Relaxed point defects in YRh3B2 (P6/mmm)

Each is one defect in a periodic cell, named by the atoms that it adds and removes. Nearby atoms may have rearranged, and its site needn't be the most stable one. Unless it was free, the lattice is the bulk crystal's, which may come from another functional.

One Y vacancy (B18Rh27Y8), relaxed in r2SCAN:
53
Lattice="-8.0904 -4.671 0 8.0904 -4.671 0 0 0 9.3432" pbc="T T T"
B 0 -6.222 0
Y -2.697 -4.671 0
Y 2.697 -4.671 0
B -5.388 -3.111 0
B 0 -3.12 0
B 5.388 -3.111 0
B -2.702 -1.56 0
B 2.702 -1.56 0
Rh -1.359 -6.988 1.513
Rh 1.359 -6.988 1.513
Rh -5.372 -4.671 1.513
Rh 5.372 -4.671 1.513
Rh -1.359 -2.354 1.513
Rh 1.359 -2.354 1.513
Rh 0 -4.671 1.565
Rh -4.045 -2.336 1.565
Rh 4.045 -2.336 1.565
Y 0 0 2.885
B 0 -6.234 3.11
Y -2.697 -4.671 3.114
Y 2.697 -4.671 3.114
B -5.398 -3.117 3.11
B 0 -3.108 3.11
B 5.398 -3.117 3.11
B -2.692 -1.554 3.11
B 2.692 -1.554 3.11
Rh -1.343 -7.016 4.672
Rh 1.343 -7.016 4.672
Rh -5.405 -4.671 4.672
Rh 0 -4.671 4.672
Rh 5.405 -4.671 4.672
Rh -4.045 -2.336 4.672
Rh -1.343 -2.326 4.672
Rh 1.343 -2.326 4.672
Rh 4.045 -2.336 4.672
B 0 -6.234 6.233
Y -2.697 -4.671 6.23
Y 2.697 -4.671 6.23
B -5.398 -3.117 6.233
B 0 -3.108 6.233
B 5.398 -3.117 6.233
B -2.692 -1.554 6.233
B 2.692 -1.554 6.233
Y 0 0 6.458
Rh -1.359 -6.988 7.83
Rh 1.359 -6.988 7.83
Rh -5.372 -4.671 7.83
Rh 0 -4.671 7.778
Rh 5.372 -4.671 7.83
Rh -1.359 -2.354 7.83
Rh 1.359 -2.354 7.83
Rh -4.045 -2.336 7.778
Rh 4.045 -2.336 7.778
